Relaxed structures: KTa0.25Nb0.75O3/SrTiO3 on SrTiO3(001)

Each layer is strained to the substrate's lattice, and an alloy is one ordered cell. In a superlattice, the layers' middles were held while the interfaces relaxed.

A superlattice of the two layers (K11Nb8O72Sr13Ta3Ti13), relaxed in r2SCAN:
120
Lattice="5.524 0 0 0 5.524 0 0 0 47.5362" pbc="T T T"
Ta 0 0 0.068
Ti 2.769 2.762 0.054
O 0.018 0 2.017
K 2.764 0 2.004
O 2.747 2.762 2.02
K 5.523 2.762 2.004
O 1.378 1.378 4.036
O 4.146 1.378 4.024
Nb 2.761 2.762 3.997
O 1.378 4.146 4.036
O 4.146 4.146 4.024
Nb 0.001 0 4.07
K 2.762 0 6.044
K 0 2.762 6.044
O 2.765 2.762 6.047
O 5.521 0 6.05
Ta 0 0 8.06
O 1.381 1.382 8.06
O 4.142 1.381 8.06
Nb 2.762 2.762 8.06
O 1.382 4.143 8.06
O 4.143 4.142 8.06
O 0 0 10.071
K 2.762 0 10.078
K 0 2.762 10.078
O 2.762 2.762 10.077
Nb 0 0 12.09
O 1.38 1.381 12.09
O 4.143 1.38 12.09
Nb 2.762 2.762 12.09
O 1.381 4.144 12.09
O 4.144 4.143 12.09
O 0 0 14.109
K 2.762 0 14.102
K 0 2.762 14.102
O 2.762 2.762 14.103
Ta 0 0 16.12
O 1.383 1.38 16.116
O 4.144 1.384 16.121
Nb 2.761 2.762 16.117
O 1.38 4.14 16.116
O 4.141 4.143 16.121
O 0.008 0 18.125
K 2.763 0 18.124
K 0 2.762 18.136
O 2.753 2.762 18.134
Nb 0 0 20.158
O 1.399 1.363 20.182
O 4.125 1.362 20.154
Nb 2.765 2.762 20.153
O 1.403 4.164 20.183
O 4.129 4.158 20.154
O 5.491 0 22.117
O 2.787 2.762 22.119
K 0.002 2.762 22.221
Sr 2.768 0 22.276
Ti 0.01 0 24.146
O 1.407 1.358 24.112
Ti 2.76 2.762 24.142
O 1.407 4.167 24.112
O 4.126 1.361 24.183
O 4.127 4.162 24.183
Sr -0.001 2.763 26.048
O 0.073 0 26.074
Sr 2.763 0.001 26.075
O 2.688 2.762 26.074
Ti 5.52 0 28.03
O 4.152 1.389 27.959
Ti 2.767 2.762 28.028
O 4.138 4.149 27.959
O 1.389 1.374 28.093
O 1.375 4.137 28.092
Sr 2.759 -0.001 29.972
O 5.413 0.001 29.974
Sr 0.003 2.761 29.969
O 2.874 2.763 29.974
O 1.38 1.382 31.835
O 1.382 4.144 31.835
Ti 0 0 31.923
Ti 2.762 2.762 31.923
O 4.142 1.38 32.011
O 4.144 4.142 32.011
O 0.124 0 33.875
Sr 2.764 0 33.875
O 2.638 2.762 33.875
Sr 5.522 2.762 33.875
O 4.142 1.38 35.738
O 4.144 4.142 35.738
Ti 0 0 35.826
Ti 2.762 2.762 35.826
O 1.38 1.382 35.914
O 1.382 4.144 35.914
Sr 2.76 0 37.778
O 5.4 0 37.778
Sr 0.002 2.762 37.778
O 2.886 2.762 37.778
O 1.38 1.38 39.648
O 1.38 4.144 39.648
Ti 5.521 0 39.716
Ti 2.765 2.762 39.739
O 4.145 1.379 39.806
O 4.145 4.144 39.806
O 0.098 0 41.677
Sr 2.764 0 41.674
Sr 0 2.762 41.674
O 2.665 2.762 41.673
Ti 0.005 0 43.604
O 4.145 1.38 43.569
O 4.145 4.144 43.568
O 1.38 1.379 43.681
Ti 2.759 2.762 43.654
O 1.38 4.144 43.681
Sr 2.765 0 45.557
O 5.464 0 45.577
O 2.823 2.762 45.576
Sr 5.522 2.762 45.557
O 1.39 1.39 47.446
O 1.39 4.134 47.446
O 4.134 1.39 47.503
O 4.134 4.133 47.503
